Relaxed structures from a DFT study of these cases:
- an O vacancy with added 2 F near the interface of amorphous Al2O3 on amorphous SiO2
- an O vacancy near the interface of amorphous Al2O3 on amorphous SiO2

They can include metastable forms and reference structures, such as a clean host or a free molecule. Learned potentials proposed many of the starting structures, and made any amorphous part.

A periodic cell (Al52F2O147Si35), relaxed in r2SCAN:
236
Lattice="11 0 0 0 11 0 0 0 24.3453" pbc="T T T"
Al 5.362 0.94 0.144
Al 2.403 8.302 0.059
Al 2.516 2.872 0.155
O 2.88 6.261 0.184
Si 7.145 7.349 0.252
O 4.216 8.603 0.344
O 1.085 1.896 0.428
Si 8.94 5.089 0.424
O 4.069 2.095 0.539
Al 6.025 4.734 0.561
O 2.425 10.177 0.642
Al 0.948 0.137 0.758
Al 10.54 2.744 0.873
O 6.07 6.466 1.15
O 9.433 1.504 1.204
O 7.683 4.299 1.152
Al 9.851 7.711 1.242
O 8.086 8.228 1.287
O 9.627 5.973 1.642
O 5.163 0.102 1.735
O 1.817 7.846 1.687
Al 3.897 9.873 1.656
O 2.644 3.702 1.781
Al 2.394 6.169 1.93
O 5.458 4.03 2.055
Al 4.173 2.903 2.199
O 10.944 3.529 2.407
O 0.635 10.729 2.484
Al 8.516 1.217 2.6
O 10.478 8.46 2.639
O 7.522 10.77 2.817
Al 5.421 6.709 2.87
O 5.769 8.408 2.909
Al 7.401 9.023 2.874
Al 1.259 9.056 2.874
Al 7.146 4.051 3
Al 10.332 5.103 3.043
O 7.087 2.209 3.116
O 1.276 5.459 3.131
Al 1.513 3.57 3.244
O 3.699 6.329 3.156
O 3.093 9.678 3.209
Al 5.928 0.779 3.266
O 4.419 1.891 3.616
O 8.767 4.351 3.702
O 1.645 1.846 3.838
Al 0.332 0.701 3.905
O 6.351 5.57 3.885
O 9.666 1.325 3.959
O 8.327 8.32 4.173
O 10.164 6.231 4.361
Al 10.147 7.96 4.388
O 2.795 3.877 4.463
O 0.941 8.512 4.532
O 5.525 10.692 4.633
Al 2.913 5.625 4.706
Al 3.882 10.045 4.749
Al 3.13 2.11 4.93
Al 9.587 2.324 5.414
Al 9.118 5.179 5.383
O 0.041 3.295 5.456
O 0.205 10.808 5.479
O 2.947 0.343 5.562
Al 6.167 5.864 5.704
O 3.522 8.632 5.744
O 4.32 5.494 5.769
Al 7.824 8.116 5.923
O 7.927 6.301 5.984
O 1.889 6.484 6.035
Al 1.814 8.234 5.983
O 8.547 3.568 6.063
O 7.934 9.945 6.172
Al 6.448 10.891 6.183
O 6.012 7.575 6.339
O 9.828 8.303 6.251
O 6.544 1.549 6.465
Al 9.656 10.325 6.49
Al 1.567 0.014 6.603
O 9.489 1.177 6.738
O 3.516 2.66 6.701
O 6.165 4.316 6.672
O 10.265 5.506 6.794
Al 4.458 4.149 6.928
Al 7.236 2.982 7.015
Al 0.048 4.002 7.047
Al 4.566 8.268 7.173
O 5.475 9.892 7.18
O 1.597 9.398 7.41
O 1.694 4.298 7.646
O 1.226 1.362 7.682
Al 1.964 6.053 7.791
Al 9.834 6.897 7.813
O 3.666 6.702 8.027
Al 2.392 2.714 8.151
O 10.033 10.432 8.244
Al 10.457 1.27 8.318
O 10.203 3.103 8.367
O 8.566 8.096 8.518
O 0.558 6.906 8.588
O 3.919 9.085 8.726
O 7.413 3.225 8.789
O 4.409 4.091 8.763
O 8.773 5.738 8.872
Al 5.574 9.924 8.93
Al 2.268 9.34 9.141
Al 8.727 9.722 9.229
O 7.223 10.676 9.2
Al 9.002 4.039 9.302
Al 7.494 6.903 9.431
Al 4.293 5.915 9.502
Al 6.004 3.888 9.636
O 6.099 5.668 9.612
O 4.966 0.483 9.686
O 6.176 8.315 9.666
F 2.53 5.505 9.809
O 2.048 2.689 9.876
F 0.316 4.832 10.075
O 2.273 10.834 10.078
O 10.765 1.082 10.166
Al 6.62 0.891 10.459
Al 0.608 6.675 10.456
O 1.947 8.033 10.461
Al 1.491 1.294 10.841
O 8.214 1.41 10.941
O 9.267 10.002 10.856
O 9.081 4.031 10.996
O 5.956 2.912 11.124
Al 1.612 4.035 11.113
O 4.316 6.86 11.097
O 10.224 7.502 11.052
Al 3.962 10.948 11.052
Si 9.53 0.539 11.187
O 7.64 7.101 11.222
Al 5.905 7.835 11.365
Si 3.151 7.95 11.602
O 4.035 9.271 11.553
O 5.788 0.153 11.9
O 3.175 3.974 11.87
O 1.171 5.717 12.02
O 0.837 2.609 12.104
Si 9.035 7.307 12.103
O 2.94 0.908 12.157
Si 8.917 4.444 12.515
O 10.132 0.799 12.671
Si 6.245 3.277 12.742
O 7.354 4.402 12.873
O 9.356 5.938 12.902
O 2.534 7.601 13.046
O 6.054 8.268 13.007
O 8.695 8.438 13.214
Si 10.723 2.191 13.268
Si 3.448 3.921 13.435
Si 6.096 0.433 13.478
O 6.705 1.929 13.516
O 9.73 3.424 13.463
Si 1.694 6.263 13.484
O 5.046 3.958 13.568
Si 3.173 1 13.794
Si 7.264 8.759 13.931
O 7.111 10.38 14.139
O 4.631 0.426 14.176
O 2.981 2.551 14.19
O 2.672 5.158 14.155
O 0.533 6.625 14.539
O 2.082 0.09 14.552
O 0.196 1.833 14.763
O 7.208 8.014 15.352
Si 0.979 0.687 15.586
Si 10.938 6.632 16.051
O 0.051 10.517 16.155
O 9.755 5.549 16.34
O 10.319 8.087 16.404
O 1.738 1.347 16.826
Si 6.893 7.961 16.924
O 1.154 6.314 17.058
O 5.413 7.372 17.198
Si 10.648 9.414 17.266
O 7.045 9.513 17.457
O 1.674 3.802 17.611
O 7.793 6.796 17.596
O 8.188 1.24 17.652
Si 8.858 5.592 17.707
O 8.242 4.074 17.93
O 3.231 8.402 17.917
Si 1.829 2.289 18.109
Si 1.853 5.322 18.112
O 3.415 5.752 18.117
O 9.429 9.981 18.147
Si 4.223 7.16 18.24
Si 7.977 10.663 18.174
O 0.747 9.043 18.376
Si 8.033 2.596 18.603
O 3.272 2.062 18.814
O 9.792 6.116 18.928
Si 2.218 9.05 18.989
O 0.724 1.831 19.227
O 6.539 2.384 19.24
O 2.613 10.567 19.28
O 1.16 5.386 19.59
O 7.324 10.882 19.651
O 4.698 7.223 19.807
Si 3.322 0.862 19.904
O 9.058 2.498 19.876
O 4.833 0.5 20.198
Si 6.333 1.06 20.18
Si 10.715 5.81 20.222
O 2.349 8.146 20.333
Si 0.796 1.455 20.82
O 9.811 4.75 21.036
Si 3.662 7.494 21.036
O 0.003 0.124 21.248
O 2.39 1.31 21.179
Si 9.582 3.197 21.253
O 10.999 6.904 21.344
O 6.584 1.437 21.701
O 0.044 2.612 21.658
O 3.364 6.163 21.902
O 4.34 8.573 22.03
O 9.92 9.023 22.125
O 8.513 2.949 22.445
Si 10.128 10.568 22.514
Si 0.007 7.907 22.603
O 8.718 0.34 22.691
Si 7.709 1.59 22.835
O 1.532 8.337 22.935
O 2.515 4.002 23.233
Si 3.447 5.307 23.274
Si 5.079 9.083 23.343
O 5.16 10.656 23.375
O 6.5 8.306 23.506
O 4.98 4.854 23.576
O 8.043 6.171 23.894
O 10.879 10.562 23.925
O 10.463 7.387 24.037
O 6.87 1.737 24.209
O 10.051 4.109 24.231

A periodic cell (Al52F2O147Si35), relaxed in r2SCAN:
236
Lattice="11 0 0 0 11 0 0 0 24.3453" pbc="T T T"
Al 2.401 8.416 0.005
Al 5.371 0.981 0.121
Al 2.526 2.905 0.118
O 2.884 6.308 0.141
Si 7.159 7.389 0.201
O 4.216 8.658 0.292
O 1.082 1.947 0.39
Si 8.957 5.143 0.413
O 4.082 2.135 0.499
Al 6.041 4.767 0.545
O 2.442 10.26 0.6
Al 0.947 0.199 0.75
Al 10.55 2.8 0.865
O 7.702 4.344 1.135
O 6.092 6.508 1.107
O 9.449 1.554 1.194
Al 9.861 7.758 1.203
O 8.099 8.291 1.215
O 1.835 7.95 1.632
Al 3.923 9.918 1.62
O 5.169 0.166 1.719
O 2.659 3.72 1.743
O 9.607 6.032 1.65
Al 2.389 6.273 1.867
O 5.473 4.068 2.038
Al 4.189 2.936 2.166
O 10.947 3.573 2.408
O 0.645 10.826 2.483
Al 8.532 1.26 2.59
O 10.493 8.528 2.586
Al 5.438 6.772 2.819
O 5.748 8.485 2.806
Al 1.265 9.146 2.834
Al 7.393 9.077 2.803
O 7.523 10.822 2.789
Al 7.169 4.105 2.982
Al 10.338 5.155 3.038
O 1.271 5.536 3.038
O 7.107 2.263 3.103
O 3.708 6.413 3.074
Al 1.544 3.644 3.185
O 3.079 9.797 3.158
Al 5.941 0.845 3.25
O 4.427 1.961 3.613
O 8.783 4.388 3.719
O 6.393 5.641 3.833
Al 0.353 0.803 3.922
O 1.666 1.95 3.863
O 9.652 1.348 3.973
O 8.311 8.315 4.065
Al 10.165 8.007 4.319
O 2.787 3.999 4.421
O 10.204 6.263 4.387
O 0.978 8.531 4.463
Al 2.957 5.73 4.631
O 5.527 10.746 4.611
Al 3.848 10.21 4.675
Al 3.159 2.272 4.965
Al 9.487 2.327 5.443
Al 9.151 5.192 5.402
O 10.944 3.287 5.51
O 0.284 10.862 5.465
O 2.998 0.479 5.598
O 4.38 5.661 5.639
O 3.513 8.745 5.628
Al 6.201 5.937 5.654
Al 7.911 8.17 5.83
Al 1.812 8.296 5.939
O 7.964 6.346 5.979
O 1.91 6.544 6.019
O 8.466 3.607 6.102
O 9.834 8.476 6.077
O 7.913 9.992 6.14
O 6.071 7.694 6.204
Al 6.46 10.974 6.154
O 6.538 1.641 6.375
Al 9.676 10.327 6.434
Al 1.612 0.075 6.613
O 9.511 1.15 6.743
O 3.521 2.907 6.696
O 6.091 4.516 6.828
O 10.277 5.467 6.859
Al 4.672 8.468 6.917
Al 7.093 3.094 7.028
Al 10.958 3.886 7.132
Al 4.344 4.521 7.082
O 5.464 10.027 7.205
O 1.651 9.418 7.395
O 1.272 1.38 7.729
O 1.565 4.227 7.748
Al 1.837 5.953 7.704
O 3.61 6.061 8.027
Al 9.808 6.654 8.059
Al 2.497 2.758 8.223
O 10.052 10.367 8.212
Al 10.486 1.193 8.333
O 10.127 2.995 8.453
O 8.615 7.931 8.562
O 3.961 8.751 8.565
O 0.554 6.792 8.671
O 7.317 3.091 8.824
O 4.343 3.837 8.941
Al 5.631 9.742 8.943
O 8.697 5.543 8.957
Al 2.357 9.227 9.104
Al 8.823 9.58 9.221
O 7.28 10.465 9.218
Al 8.894 3.838 9.406
Al 7.433 6.745 9.481
O 5.033 0.279 9.718
O 6.037 5.503 9.7
Al 4.209 5.642 9.662
O 6.185 8.163 9.701
Al 5.947 3.714 9.752
O 2.076 2.608 9.938
F 2.459 5.356 10.062
O 2.386 10.714 10.062
O 10.839 0.951 10.183
F 0.252 4.709 10.211
Al 6.697 0.665 10.465
Al 0.657 6.535 10.539
O 1.991 7.937 10.47
Al 1.555 1.182 10.844
O 8.271 1.278 10.864
O 9.348 9.88 10.852
O 8.953 3.903 11.092
O 10.23 7.362 11.053
Al 4.026 10.831 11.104
Si 9.59 0.421 11.181
Al 1.631 3.93 11.187
O 4.312 6.72 11.162
O 5.966 2.843 11.277
O 7.637 6.966 11.261
Al 5.898 7.708 11.411
O 4.109 9.128 11.52
Si 3.169 7.838 11.632
O 5.841 0.049 11.944
O 3.189 3.871 11.974
O 0.864 2.479 12.139
O 1.164 5.624 12.128
Si 9.046 7.191 12.117
O 2.966 0.771 12.19
Si 8.9 4.348 12.611
O 10.111 0.709 12.687
Si 6.255 3.195 12.877
O 9.373 5.844 12.944
O 6.074 8.163 13.047
O 7.366 4.313 13.076
O 2.555 7.525 13.083
O 8.715 8.348 13.205
Si 10.738 2.086 13.288
Si 6.127 0.335 13.531
O 9.776 3.337 13.506
Si 3.454 3.827 13.538
O 6.73 1.826 13.611
Si 1.713 6.189 13.561
O 5.046 3.856 13.711
Si 3.186 0.889 13.834
Si 7.298 8.659 13.952
O 4.647 0.31 14.198
O 2.98 2.432 14.247
O 2.678 5.076 14.247
O 7.141 10.276 14.175
O 0.553 6.6 14.595
O 2.099 10.98 14.598
O 0.208 1.728 14.78
O 7.275 7.927 15.379
Si 0.999 0.609 15.621
Si 10.937 6.595 16.095
O 0.051 10.464 16.202
O 9.751 5.511 16.356
O 10.305 8.043 16.452
O 1.761 1.3 16.843
Si 6.912 7.91 16.942
O 1.151 6.277 17.104
O 5.417 7.338 17.168
Si 10.641 9.367 17.311
O 7.057 9.467 17.468
O 1.69 3.764 17.629
O 7.786 6.745 17.649
O 8.206 1.193 17.676
Si 8.861 5.547 17.727
O 8.248 4.029 17.936
O 3.231 8.37 17.887
Si 1.842 2.249 18.123
Si 1.869 5.283 18.14
O 3.429 5.723 18.133
Si 4.233 7.137 18.22
O 9.428 9.933 18.199
Si 7.978 10.619 18.201
O 0.751 9.007 18.408
Si 8.044 2.557 18.616
O 3.282 2.036 18.837
O 9.814 6.067 18.934
Si 2.237 9.022 18.975
O 0.731 1.783 19.233
O 6.545 2.348 19.237
O 2.647 10.536 19.262
O 1.183 5.342 19.62
O 7.315 10.846 19.671
O 4.735 7.235 19.777
Si 3.332 0.827 19.919
O 9.066 2.483 19.895
O 4.84 0.481 20.239
Si 6.339 1.04 20.197
Si 10.737 5.788 20.233
O 2.373 8.116 20.311
Si 0.798 1.419 20.828
Si 3.703 7.507 21.009
O 9.837 4.74 21.064
O 2.389 1.256 21.19
O 10.988 0.103 21.268
Si 9.607 3.186 21.265
O 0.007 6.918 21.321
O 6.611 1.459 21.703
O 0.069 2.596 21.656
O 3.414 6.185 21.88
O 4.352 8.625 21.981
O 9.892 9.011 22.158
O 8.553 2.944 22.468
Si 10.116 10.556 22.541
Si 0.015 7.91 22.586
O 8.708 0.328 22.717
Si 7.726 1.599 22.849
O 1.529 8.397 22.885
O 2.526 4.038 23.199
Si 3.463 5.339 23.257
Si 5.093 9.124 23.297
O 5.192 10.696 23.349
O 6.503 8.327 23.448
O 4.992 4.875 23.565
O 8.068 6.21 23.86
O 10.516 7.361 24.027
O 10.87 10.557 23.953
O 6.884 1.772 24.215
O 10.077 4.171 24.227

A periodic cell (Al52F2O147Si35), relaxed in r2SCAN:
236
Lattice="11 0 0 0 11 0 0 0 24.3453" pbc="T T T"
Al 2.475 8.377 0.038
Al 2.575 2.921 0.104
Al 5.367 0.942 0.156
O 2.943 6.248 0.16
Si 7.195 7.358 0.197
O 4.294 8.554 0.249
O 1.158 1.94 0.426
Si 8.983 5.104 0.439
O 4.105 2.135 0.534
Al 6.092 4.782 0.606
Al 1.109 0.163 0.745
O 2.566 10.169 0.662
Al 10.601 2.78 0.849
O 8.162 8.311 1.146
O 9.458 1.576 1.17
O 7.742 4.308 1.19
O 6.188 6.507 1.206
Al 9.91 7.724 1.197
O 5.199 0.134 1.74
O 2.691 3.803 1.713
O 9.617 6.014 1.676
O 1.952 7.874 1.667
Al 4.161 9.697 1.708
Al 2.494 6.195 1.895
O 5.499 4.077 2.086
Al 4.199 2.965 2.178
O 10.975 3.606 2.381
Al 8.521 1.29 2.547
O 10.623 8.477 2.545
O 0.714 10.787 2.462
O 5.726 8.583 2.618
Al 7.428 9.119 2.672
Al 1.383 9.12 2.811
O 7.536 10.846 2.761
Al 7.164 4.105 3.049
Al 5.525 6.823 2.968
Al 10.359 5.15 3.056
O 1.334 5.54 3.126
Al 5.94 0.843 3.249
O 7.114 2.264 3.164
Al 1.563 3.646 3.159
O 3.786 6.408 3.154
O 3.166 9.709 3.171
O 4.42 1.93 3.583
O 1.642 1.936 3.774
O 8.813 4.359 3.766
Al 0.342 0.77 3.867
O 9.656 1.348 3.916
O 8.419 8.33 3.877
O 6.435 5.601 3.951
Al 10.261 8.021 4.27
O 2.855 3.952 4.357
O 10.186 6.277 4.391
O 1.028 8.588 4.48
Al 2.918 5.692 4.646
O 5.527 10.782 4.644
Al 3.866 10.179 4.688
Al 3.1 2.181 4.867
O 6.144 7.804 5.337
Al 9.493 2.335 5.371
Al 9.143 5.198 5.398
O 0.222 10.88 5.442
O 2.917 0.411 5.513
O 10.977 3.25 5.451
Al 7.918 8.224 5.57
O 3.592 8.703 5.643
O 4.257 5.6 5.799
Al 6.14 5.986 5.837
Al 1.898 8.335 5.944
O 1.873 6.582 5.998
O 9.795 8.435 6.049
O 7.926 10.01 5.996
O 8.542 3.622 6.16
O 8.056 6.44 6.188
Al 6.461 10.951 6.186
Al 9.653 10.354 6.399
Al 1.551 0.142 6.587
O 6.539 1.58 6.581
O 3.363 2.73 6.566
O 6.111 4.337 6.618
Al 5 8.281 6.6
O 9.468 1.183 6.706
Al 4.39 4.146 6.848
O 10.39 5.456 6.833
Al 7.178 3.054 7.098
Al 10.918 3.777 7.096
O 5.536 9.841 7.174
O 1.671 9.493 7.351
Al 1.305 5.976 7.552
O 5.5 6.931 7.595
O 1.184 1.425 7.726
O 1.501 4.252 7.708
Al 9.467 6.79 7.683
O 9.958 10.382 8.181
Al 10.414 1.21 8.338
Al 2.492 2.861 8.278
O 10.04 3.021 8.445
F 2.924 6.34 8.482
O 0.187 7.058 8.474
O 8.404 8.026 8.525
O 4.2 3.737 8.611
O 8.601 5.618 8.834
O 3.909 8.726 8.761
O 7.218 3.296 8.886
Al 5.527 9.75 8.942
Al 2.295 9.366 9.055
Al 4.574 6.983 9.16
Al 8.67 9.654 9.174
O 7.141 10.544 9.183
Al 8.853 3.947 9.399
Al 7.341 6.783 9.407
O 4.865 0.264 9.649
Al 5.643 3.892 9.644
O 5.863 5.653 9.765
O 6.024 8.174 9.835
O 1.877 2.734 9.966
O 2.273 10.833 10.004
O 10.716 0.967 10.174
F 1.157 5.372 10.23
Al 0.444 6.978 10.217
O 1.814 8.116 10.329
Al 6.512 0.827 10.387
Al 1.448 1.24 10.824
O 8.157 1.37 10.793
O 9.192 9.914 10.805
O 9.634 4.141 10.935
O 5.722 2.674 10.998
O 4.128 6.971 11.034
Al 3.901 10.868 11.095
Si 9.441 0.453 11.15
O 7.611 6.939 11.223
O 10.192 7.386 11.244
Al 1.457 3.907 11.392
Al 5.864 7.458 11.498
Si 2.917 7.937 11.605
O 3.614 9.327 11.844
O 5.734 0.023 11.851
O 3.125 4.059 11.878
O 2.951 0.977 12.099
O 0.767 2.338 12.202
O 7.425 4.151 12.221
Si 8.937 7.178 12.199
Si 9.026 4.348 12.415
Si 6.233 3.147 12.528
O 0.755 4.965 12.648
O 9.917 0.662 12.683
O 2.068 7.274 12.773
O 9.137 5.824 13.052
O 5.955 8.068 13.079
O 8.579 8.368 13.223
Si 10.581 2.01 13.307
Si 6.032 0.364 13.421
O 6.683 1.85 13.388
O 9.556 3.231 13.436
Si 3.543 3.998 13.416
O 5.168 4 13.391
Si 1.531 5.962 13.618
Si 3.152 1.062 13.737
Si 7.161 8.666 13.965
O 4.585 0.428 14.133
O 6.99 10.285 14.117
O 3.074 2.614 14.161
O 2.868 5.235 14.238
O 2.039 0.166 14.482
O 0.538 6.537 14.745
O 0.019 1.703 14.821
O 7.197 7.979 15.41
Si 0.957 0.642 15.593
Si 10.895 6.585 16.212
O 0.137 10.405 16.186
O 9.706 5.504 16.462
O 10.256 8.04 16.526
O 1.729 1.346 16.801
Si 6.865 7.941 16.98
O 5.375 7.341 17.171
O 1.086 6.303 17.257
Si 10.634 9.386 17.331
O 7.018 9.494 17.512
O 8.13 1.244 17.713
O 1.667 3.768 17.654
O 7.753 6.795 17.698
Si 8.798 5.571 17.814
O 3.169 8.337 17.884
O 8.149 4.07 18.012
Si 1.821 2.243 18.116
Si 1.837 5.266 18.218
O 3.398 5.705 18.189
Si 4.195 7.125 18.224
O 9.414 10.022 18.158
Si 7.944 10.659 18.221
O 0.706 9.035 18.473
Si 7.986 2.59 18.679
O 3.261 2.01 18.826
O 9.75 6.06 19.033
Si 2.21 9.006 18.993
O 0.708 1.758 19.216
O 6.509 2.368 19.338
O 2.672 10.509 19.261
O 1.141 5.267 19.695
O 7.306 10.86 19.706
O 4.739 7.248 19.763
Si 3.32 0.815 19.923
O 9.045 2.516 19.927
O 4.821 0.499 20.3
Si 6.327 1.037 20.267
Si 10.709 5.764 20.301
O 2.372 8.098 20.329
Si 0.771 1.402 20.813
Si 3.727 7.516 21.009
O 10.947 0.091 21.243
O 2.358 1.236 21.182
O 9.814 4.742 21.171
Si 9.592 3.178 21.315
O 0.031 6.918 21.346
O 0.064 2.581 21.659
O 6.628 1.408 21.778
O 3.49 6.198 21.901
O 4.393 8.658 21.937
O 9.94 8.996 22.24
O 8.562 2.899 22.529
Si 0.068 7.886 22.623
Si 10.159 10.551 22.573
O 8.737 0.285 22.8
Si 7.745 1.551 22.924
O 1.583 8.363 22.926
O 2.626 4.012 23.155
Si 3.543 5.327 23.261
Si 5.143 9.084 23.272
O 6.54 8.254 23.409
O 5.253 10.65 23.383
O 5.074 4.888 23.6
O 8.088 6.156 23.879
O 10.998 10.608 23.933
O 10.575 7.29 24.044
O 10.116 4.16 24.231
O 6.897 1.723 24.287

A periodic cell (Al52F2O147Si35), relaxed in HSE06:
236
Lattice="11 0 0 0 11 0 0 0 24.3453" pbc="T T T"
Al 2.579 2.916 0.12
Al 2.465 8.383 0.051
Al 5.376 0.947 0.154
O 2.946 6.245 0.182
Si 7.189 7.363 0.22
O 4.28 8.57 0.262
O 1.153 1.943 0.434
O 4.113 2.135 0.54
Si 8.972 5.108 0.453
Al 6.084 4.793 0.622
O 2.546 10.172 0.678
Al 1.09 0.169 0.758
Al 10.598 2.784 0.864
O 9.47 1.573 1.199
O 7.731 4.318 1.206
O 6.179 6.513 1.221
Al 9.904 7.726 1.209
O 8.158 8.308 1.168
O 5.2 0.14 1.741
O 2.694 3.783 1.728
O 9.622 6.013 1.681
O 1.954 7.88 1.68
Al 4.137 9.723 1.705
Al 2.5 6.208 1.912
O 5.497 4.075 2.096
Al 4.204 2.957 2.186
O 10.984 3.614 2.388
O 0.711 10.794 2.477
Al 8.521 1.291 2.564
O 10.626 8.477 2.551
O 5.732 8.582 2.637
Al 7.426 9.123 2.689
Al 1.382 9.129 2.819
O 7.532 10.85 2.772
Al 5.526 6.83 2.979
Al 7.161 4.108 3.054
Al 10.358 5.148 3.062
O 1.348 5.539 3.136
O 7.113 2.265 3.168
Al 1.571 3.65 3.17
O 3.79 6.412 3.167
O 3.166 9.721 3.181
Al 5.94 0.843 3.255
O 4.418 1.926 3.59
O 1.637 1.945 3.796
O 8.81 4.362 3.772
Al 0.341 0.778 3.88
O 9.655 1.351 3.931
O 8.427 8.342 3.887
O 6.435 5.605 3.953
Al 10.263 8.023 4.276
O 2.861 3.953 4.367
O 10.188 6.277 4.39
O 1.028 8.595 4.487
Al 2.923 5.693 4.651
Al 3.871 10.187 4.697
O 5.528 10.792 4.657
Al 3.102 2.185 4.876
Al 9.492 2.346 5.377
O 10.962 3.277 5.449
Al 9.15 5.197 5.401
O 6.152 7.801 5.35
O 0.224 10.883 5.449
O 2.918 0.417 5.523
Al 7.927 8.226 5.578
O 3.601 8.712 5.651
O 4.26 5.609 5.805
Al 6.147 5.984 5.831
Al 1.907 8.344 5.946
O 1.879 6.591 5.999
O 7.931 10.011 6.001
O 9.796 8.437 6.053
O 8.541 3.627 6.167
O 8.062 6.44 6.183
Al 6.467 10.95 6.197
Al 9.655 10.361 6.4
Al 1.551 0.147 6.593
O 6.555 1.575 6.595
O 3.368 2.739 6.575
O 6.109 4.334 6.601
Al 5.007 8.276 6.609
O 9.476 1.192 6.705
O 10.396 5.466 6.833
Al 4.393 4.157 6.851
Al 7.174 3.058 7.098
Al 10.913 3.785 7.098
O 5.548 9.835 7.182
O 1.679 9.5 7.354
Al 1.298 5.982 7.546
O 5.51 6.925 7.607
O 1.183 1.437 7.723
O 1.496 4.26 7.705
Al 9.469 6.799 7.675
O 9.954 10.396 8.177
Al 10.415 1.221 8.332
Al 2.493 2.875 8.275
O 10.033 3.03 8.443
F 2.922 6.347 8.475
O 0.186 7.059 8.475
O 8.407 8.034 8.515
O 4.209 3.751 8.612
O 8.592 5.629 8.813
O 3.913 8.726 8.757
O 7.21 3.317 8.881
Al 5.531 9.741 8.95
Al 2.303 9.369 9.057
Al 4.567 6.99 9.159
Al 8.675 9.658 9.17
O 7.14 10.529 9.198
Al 8.843 3.964 9.384
Al 7.338 6.795 9.385
O 4.87 0.254 9.654
Al 5.644 3.899 9.656
O 5.86 5.664 9.803
O 6.023 8.161 9.832
O 1.891 2.741 9.964
O 2.277 10.839 9.998
O 10.719 0.977 10.162
F 1.148 5.373 10.235
Al 0.446 6.982 10.216
O 1.813 8.121 10.327
Al 6.512 0.809 10.398
Al 1.45 1.246 10.813
O 8.154 1.356 10.783
O 9.214 9.918 10.791
O 9.588 4.149 10.931
O 5.736 2.68 11.007
O 4.113 6.97 11.018
Si 9.447 0.455 11.135
Al 3.897 10.867 11.094
O 7.63 6.929 11.198
O 10.203 7.394 11.248
Al 1.478 3.908 11.396
Al 5.869 7.382 11.47
Si 2.916 7.94 11.601
O 3.602 9.33 11.84
O 5.716 0.025 11.854
O 3.14 4.056 11.886
O 2.944 0.973 12.096
O 0.768 2.342 12.187
Si 8.94 7.176 12.187
O 7.41 4.154 12.275
Si 9.011 4.35 12.419
Si 6.232 3.13 12.547
O 0.775 4.961 12.648
O 9.921 0.67 12.664
O 2.079 7.27 12.771
O 9.143 5.826 13.042
O 5.946 8.006 13.047
O 8.556 8.357 13.21
Si 10.584 2.012 13.291
Si 6.015 0.35 13.424
O 6.685 1.825 13.391
O 9.567 3.236 13.426
Si 3.541 3.986 13.428
O 5.161 3.961 13.419
Si 1.545 5.961 13.617
Si 3.139 1.057 13.733
Si 7.129 8.628 13.942
O 4.573 0.435 14.135
O 6.946 10.243 14.104
O 3.048 2.607 14.158
O 2.877 5.231 14.24
O 2.033 0.156 14.474
O 0.553 6.534 14.742
O 0.014 1.69 14.803
O 7.157 7.945 15.387
Si 0.953 0.639 15.581
Si 10.911 6.582 16.207
O 0.147 10.404 16.187
O 9.723 5.503 16.456
O 10.279 8.038 16.52
O 1.723 1.361 16.775
Si 6.859 7.926 16.962
O 1.099 6.297 17.249
O 5.374 7.335 17.194
Si 10.647 9.382 17.328
O 7.037 9.482 17.474
O 8.132 1.235 17.683
O 1.669 3.769 17.664
O 7.753 6.78 17.669
Si 8.802 5.566 17.796
O 3.178 8.331 17.903
O 8.158 4.062 17.984
Si 1.826 2.24 18.098
O 9.421 10.018 18.143
Si 1.836 5.266 18.223
O 3.396 5.701 18.206
Si 4.197 7.117 18.245
Si 7.95 10.649 18.188
O 0.717 9.036 18.472
Si 7.994 2.582 18.647
O 3.269 2 18.794
O 9.738 6.066 19.022
Si 2.216 9.004 19.003
O 0.723 1.741 19.197
O 6.521 2.362 19.313
O 2.674 10.507 19.265
O 1.123 5.279 19.688
O 7.298 10.848 19.664
O 4.736 7.232 19.783
Si 3.325 0.82 19.902
O 9.055 2.51 19.89
Si 6.334 1.028 20.233
O 4.826 0.504 20.271
Si 10.691 5.769 20.293
O 2.381 8.105 20.343
Si 0.787 1.415 20.797
Si 3.727 7.51 21.025
O 9.787 4.74 21.143
O 2.373 1.258 21.159
O 10.97 0.113 21.259
Si 9.593 3.174 21.277
O 0.014 6.904 21.357
O 0.076 2.607 21.612
O 6.643 1.377 21.746
O 3.486 6.197 21.922
O 4.4 8.645 21.954
O 9.962 9.007 22.217
O 8.572 2.874 22.49
Si 0.06 7.882 22.626
Si 10.174 10.556 22.57
O 8.747 0.276 22.796
Si 7.751 1.536 22.893
O 1.574 8.342 22.944
O 2.629 4.012 23.178
Si 3.542 5.327 23.281
Si 5.137 9.088 23.287
O 6.534 8.267 23.44
O 5.235 10.653 23.391
O 5.072 4.893 23.616
O 8.072 6.158 23.9
O 10.997 10.605 23.937
O 10.543 7.306 24.044
O 10.086 4.149 24.244
O 6.903 1.716 24.252
